Relaxed structures from a DFT study of Al(N(CH3)3) adsorbed on Ni(111)

They can include metastable forms and reference structures, such as a clean host or a free molecule. Learned potentials proposed many of the starting structures, and made any amorphous part.

A slab (AlC3H9NNi64, net moment 38.2 μB), relaxed in rev-vdW-DF2 with the first 32 atoms held:
78
Lattice="9.8909 0 0 -4.9455 8.5658 0 0 0 25" pbc="T T F"
Ni 0 0 6
Ni 2.473 0 6
Ni 4.946 0 6
Ni 7.418 0 6
Ni -1.236 2.141 6
Ni 1.236 2.141 6
Ni 3.709 2.141 6
Ni 6.182 2.141 6
Ni -2.473 4.283 6
Ni 0 4.283 6
Ni 2.473 4.283 6
Ni 4.946 4.283 6
Ni -3.709 6.424 6
Ni -1.236 6.424 6
Ni 1.236 6.424 6
Ni 3.709 6.424 6
Ni 0 1.428 8.019
Ni 2.473 1.428 8.019
Ni 4.946 1.428 8.019
Ni 7.418 1.428 8.019
Ni -1.236 3.569 8.019
Ni 1.236 3.569 8.019
Ni 3.709 3.569 8.019
Ni 6.182 3.569 8.019
Ni -2.473 5.71 8.019
Ni 0 5.71 8.019
Ni 2.473 5.71 8.019
Ni 4.946 5.71 8.019
Ni -3.709 7.852 8.019
Ni -1.236 7.852 8.019
Ni 1.236 7.852 8.019
Ni 3.709 7.852 8.019
Ni 1.246 0.708 10.031
Ni 3.71 0.701 10.02
Ni 6.185 0.712 10.037
Ni 8.663 0.713 10.038
Ni 0.003 2.859 10.029
Ni 2.476 2.853 10.02
Ni 4.957 2.861 10.02
Ni 7.425 2.853 10.037
Ni -1.229 4.992 10.047
Ni 1.233 4.993 10.026
Ni 3.72 4.992 10.029
Ni 6.185 4.994 10.046
Ni -2.469 7.138 10.047
Ni 0.005 7.134 10.037
Ni 2.478 7.132 10.038
Ni 4.951 7.136 10.039
Ni 1.181 2.104 12.027
Ni 3.783 2.098 11.988
Ni 6.2 2.138 12.039
Ni 8.648 2.139 12.041
Ni -2.47 4.281 12.045
Ni 2.477 4.354 12.017
Ni -3.704 6.421 12.046
Ni -1.233 6.422 12.045
Ni 1.235 6.433 12.04
Ni 3.722 6.431 12.042
Ni 0.012 8.552 12.039
Ni 2.478 8.563 12.039
Ni 4.946 8.552 12.042
Ni 2.48 0.003 12.06
Ni 0.007 4.28 12.059
Ni 4.945 4.276 12.058
Al 2.516 2.845 13.705
H 4.992 2.966 15.323
H 3.842 0.831 15.422
H 4.104 4.479 15.631
N 2.917 2.72 15.686
H 2.104 0.763 15.811
C 4.203 3.428 15.933
C 3.047 1.279 16.035
H 0.873 2.832 16.231
H 1.72 4.403 16.152
C 1.816 3.351 16.454
H 4.462 3.363 17.003
H 3.289 1.176 17.106
H 2.026 3.292 17.535

A slab (AlC3H9NNi64, net moment 38.2 μB), relaxed in rev-vdW-DF2 with the first 32 atoms held:
78
Lattice="9.8909 0 0 -4.9455 8.5658 0 0 0 25" pbc="T T F"
Ni 0 0 6
Ni 2.473 0 6
Ni 4.946 0 6
Ni 7.418 0 6
Ni -1.236 2.141 6
Ni 1.236 2.141 6
Ni 3.709 2.141 6
Ni 6.182 2.141 6
Ni -2.473 4.283 6
Ni 0 4.283 6
Ni 2.473 4.283 6
Ni 4.946 4.283 6
Ni -3.709 6.424 6
Ni -1.236 6.424 6
Ni 1.236 6.424 6
Ni 3.709 6.424 6
Ni 0 1.428 8.019
Ni 2.473 1.428 8.019
Ni 4.946 1.428 8.019
Ni 7.418 1.428 8.019
Ni -1.236 3.569 8.019
Ni 1.236 3.569 8.019
Ni 3.709 3.569 8.019
Ni 6.182 3.569 8.019
Ni -2.473 5.71 8.019
Ni 0 5.71 8.019
Ni 2.473 5.71 8.019
Ni 4.946 5.71 8.019
Ni -3.709 7.852 8.019
Ni -1.236 7.852 8.019
Ni 1.236 7.852 8.019
Ni 3.709 7.852 8.019
Ni 1.239 0.71 10.047
Ni 3.716 0.71 10.047
Ni 6.178 0.71 10.026
Ni 8.667 0.709 10.028
Ni 7.424 2.849 10.038
Ni 0.005 2.852 10.039
Ni 2.478 2.855 10.047
Ni 4.95 2.851 10.037
Ni -1.228 4.995 10.038
Ni 1.247 4.988 10.027
Ni 3.71 4.986 10.023
Ni 6.185 4.995 10.037
Ni -2.467 7.136 10.037
Ni 0.002 7.143 10.026
Ni 2.477 7.136 10.02
Ni 4.956 7.143 10.023
Ni 7.423 0.073 12.013
Ni -1.223 2.149 12.042
Ni 1.242 2.138 12.046
Ni 3.712 2.139 12.045
Ni 6.18 2.15 12.041
Ni -2.467 4.28 12.039
Ni 0.001 4.269 12.042
Ni 4.957 4.269 12.04
Ni -3.691 6.421 12.04
Ni -1.244 6.422 12.041
Ni 1.176 6.384 12.012
Ni 3.782 6.382 12
Ni -2.469 8.564 12.045
Ni 2.479 4.286 12.06
Ni 0.008 8.561 12.06
Ni 4.946 8.559 12.061
Al 2.489 7.129 13.697
H 3.439 5.056 15.594
H 4.755 7.105 15.612
H 1.665 5.132 15.743
N 2.639 7.016 15.709
H 8.892 0.118 15.787
H 6.467 0.228 15.988
H 0.555 7.293 15.972
C 2.608 5.578 16.088
C 3.931 7.633 16.11
C 1.496 7.745 16.315
H 2.695 5.479 17.183
H 4.049 7.574 17.205
H 1.558 7.693 17.415

A slab (AlC3H9NNi64, net moment 38.2 μB), relaxed in rev-vdW-DF2 with the first 32 atoms held:
78
Lattice="9.8909 0 0 -4.9455 8.5658 0 0 0 25" pbc="T T F"
Ni 0 0 6
Ni 2.473 0 6
Ni 4.946 0 6
Ni 7.418 0 6
Ni -1.236 2.141 6
Ni 1.236 2.141 6
Ni 3.709 2.141 6
Ni 6.182 2.141 6
Ni -2.473 4.283 6
Ni 0 4.283 6
Ni 2.473 4.283 6
Ni 4.946 4.283 6
Ni -3.709 6.424 6
Ni -1.236 6.424 6
Ni 1.236 6.424 6
Ni 3.709 6.424 6
Ni 0 1.428 8.019
Ni 2.473 1.428 8.019
Ni 4.946 1.428 8.019
Ni 7.418 1.428 8.019
Ni -1.236 3.569 8.019
Ni 1.236 3.569 8.019
Ni 3.709 3.569 8.019
Ni 6.182 3.569 8.019
Ni -2.473 5.71 8.019
Ni 0 5.71 8.019
Ni 2.473 5.71 8.019
Ni 4.946 5.71 8.019
Ni -3.709 7.852 8.019
Ni -1.236 7.852 8.019
Ni 1.236 7.852 8.019
Ni 3.709 7.852 8.019
Ni 1.237 0.703 10.025
Ni 3.712 0.712 10.037
Ni 6.191 0.712 10.038
Ni 8.665 0.707 10.031
Ni 0.005 2.851 10.02
Ni 2.481 2.858 10.026
Ni 4.952 2.852 10.038
Ni 7.422 2.858 10.03
Ni -1.243 4.994 10.021
Ni 1.252 4.993 10.022
Ni 3.713 4.992 10.046
Ni 6.189 4.992 10.046
Ni -2.468 7.135 10.037
Ni 0.006 7.131 10.038
Ni 2.479 7.136 10.038
Ni 4.95 7.138 10.048
Ni 1.308 2.098 12.009
Ni 3.728 2.138 12.04
Ni 6.176 2.139 12.041
Ni 8.6 2.103 12.027
Ni 4.95 4.28 12.045
Ni 0.005 4.357 11.993
Ni -3.705 6.419 12.045
Ni -1.237 6.431 12.039
Ni 1.249 6.43 12.042
Ni 3.714 6.419 12.046
Ni -2.46 8.55 12.04
Ni 0.006 8.561 12.039
Ni 2.474 8.551 12.042
Ni -2.462 4.279 12.059
Ni 2.472 4.277 12.058
Ni -4.939 8.565 12.062
Al 0.027 2.878 13.702
H 1.68 4.687 15.364
H -0.71 5.102 15.514
H 2.319 3.042 15.6
N 0.204 3.199 15.693
H -1.833 3.765 15.871
C 1.561 3.759 15.941
H 0.791 1.2 16.07
C -0.84 4.178 16.095
H 8.926 1.503 16.188
C 0.029 1.913 16.413
H 1.686 3.962 17.018
H -0.756 4.392 17.173
H 0.129 2.073 17.5

A slab (AlC3H9NNi64, net moment 38.2 μB), relaxed in rev-vdW-DF2 with the first 32 atoms held:
78
Lattice="9.8909 0 0 -4.9455 8.5658 0 0 0 25" pbc="T T F"
Ni 0 0 6
Ni 2.473 0 6
Ni 4.946 0 6
Ni 7.418 0 6
Ni -1.236 2.141 6
Ni 1.236 2.141 6
Ni 3.709 2.141 6
Ni 6.182 2.141 6
Ni -2.473 4.283 6
Ni 0 4.283 6
Ni 2.473 4.283 6
Ni 4.946 4.283 6
Ni -3.709 6.424 6
Ni -1.236 6.424 6
Ni 1.236 6.424 6
Ni 3.709 6.424 6
Ni 0 1.428 8.019
Ni 2.473 1.428 8.019
Ni 4.946 1.428 8.019
Ni 7.418 1.428 8.019
Ni -1.236 3.569 8.019
Ni 1.236 3.569 8.019
Ni 3.709 3.569 8.019
Ni 6.182 3.569 8.019
Ni -2.473 5.71 8.019
Ni 0 5.71 8.019
Ni 2.473 5.71 8.019
Ni 4.946 5.71 8.019
Ni -3.709 7.852 8.019
Ni -1.236 7.852 8.019
Ni 1.236 7.852 8.019
Ni 3.709 7.852 8.019
Ni 1.244 0.709 10.047
Ni 3.704 0.711 10.022
Ni 6.196 0.71 10.024
Ni 8.658 0.71 10.047
Ni 4.951 2.848 10.038
Ni 0.004 2.855 10.048
Ni 2.477 2.851 10.037
Ni 7.424 2.853 10.039
Ni -1.226 4.99 10.031
Ni 1.237 4.984 10.023
Ni 3.712 4.995 10.037
Ni 6.191 4.995 10.038
Ni -2.469 7.141 10.03
Ni 0.004 7.135 10.019
Ni 2.482 7.142 10.024
Ni 4.952 7.135 10.037
Ni 4.951 0.074 11.999
Ni -1.231 2.136 12.046
Ni 1.241 2.137 12.045
Ni 3.708 2.149 12.039
Ni 6.195 2.148 12.042
Ni 2.486 4.268 12.04
Ni 4.952 4.279 12.039
Ni 7.419 4.269 12.042
Ni -1.291 6.387 12.027
Ni 1.309 6.38 12
Ni 3.728 6.42 12.039
Ni 6.176 6.422 12.041
Ni -4.942 8.563 12.045
Ni 0.007 4.283 12.063
Ni -2.463 8.562 12.06
Ni 2.472 8.559 12.06
Al 0.036 7.15 13.701
H 2.043 8.515 15.405
H 4.734 0.841 15.611
H 2.328 6.764 15.56
N 0.293 7.351 15.698
C 1.738 7.607 15.945
H -1.583 8.314 15.935
H 0.458 5.259 15.984
H -1.196 5.91 16.143
C -0.524 8.505 16.156
C -0.138 6.098 16.368
H 1.912 7.731 17.027
H 4.559 0.086 17.241
H 0.002 6.187 17.458

A slab (AlC3H9NNi64, net moment 38.2 μB), relaxed in rev-vdW-DF2 with the first 32 atoms held:
78
Lattice="9.8909 0 0 -4.9455 8.5658 0 0 0 25" pbc="T T F"
Ni 0 0 6
Ni 2.473 0 6
Ni 4.946 0 6
Ni 7.418 0 6
Ni -1.236 2.141 6
Ni 1.236 2.141 6
Ni 3.709 2.141 6
Ni 6.182 2.141 6
Ni -2.473 4.283 6
Ni 0 4.283 6
Ni 2.473 4.283 6
Ni 4.946 4.283 6
Ni -3.709 6.424 6
Ni -1.236 6.424 6
Ni 1.236 6.424 6
Ni 3.709 6.424 6
Ni 0 1.428 8.019
Ni 2.473 1.428 8.019
Ni 4.946 1.428 8.019
Ni 7.418 1.428 8.019
Ni -1.236 3.569 8.019
Ni 1.236 3.569 8.019
Ni 3.709 3.569 8.019
Ni 6.182 3.569 8.019
Ni -2.473 5.71 8.019
Ni 0 5.71 8.019
Ni 2.473 5.71 8.019
Ni 4.946 5.71 8.019
Ni -3.709 7.852 8.019
Ni -1.236 7.852 8.019
Ni 1.236 7.852 8.019
Ni 3.709 7.852 8.019
Ni 1.24 0.712 10.037
Ni 3.718 0.712 10.038
Ni 6.193 0.703 10.024
Ni 8.656 0.705 10.027
Ni 0.009 2.859 10.026
Ni 2.478 2.853 10.037
Ni 4.946 2.861 10.023
Ni 7.424 2.853 10.02
Ni -1.223 4.992 10.027
Ni 1.239 4.992 10.048
Ni 3.716 4.993 10.046
Ni 6.179 4.993 10.026
Ni -2.467 7.131 10.038
Ni 0.006 7.134 10.038
Ni 2.478 7.137 10.047
Ni 4.951 7.135 10.037
Ni -1.164 2.1 12.013
Ni 1.256 2.138 12.041
Ni 3.703 2.139 12.04
Ni 6.121 2.099 12
Ni 2.479 4.281 12.045
Ni -2.466 4.355 12.012
Ni -3.71 6.431 12.041
Ni -1.223 6.431 12.041
Ni 1.243 6.421 12.046
Ni 3.714 6.421 12.045
Ni -4.933 8.551 12.041
Ni -2.466 8.562 12.039
Ni 0.001 8.551 12.042
Ni 7.423 0.002 12.061
Ni 0.002 4.278 12.062
Ni 4.956 4.276 12.058
Al 7.413 2.846 13.697
H 6.58 0.766 15.645
H 5.141 2.729 15.601
N 7.258 2.773 15.71
H 5.849 4.359 15.729
H 8.345 0.955 15.808
H -1.627 4.623 15.942
H -0.572 3.184 15.977
C 7.373 1.352 16.131
C 5.928 3.323 16.086
C -1.541 3.588 16.301
H 7.28 1.278 17.227
H 5.807 3.29 17.182
H -1.608 3.565 17.401
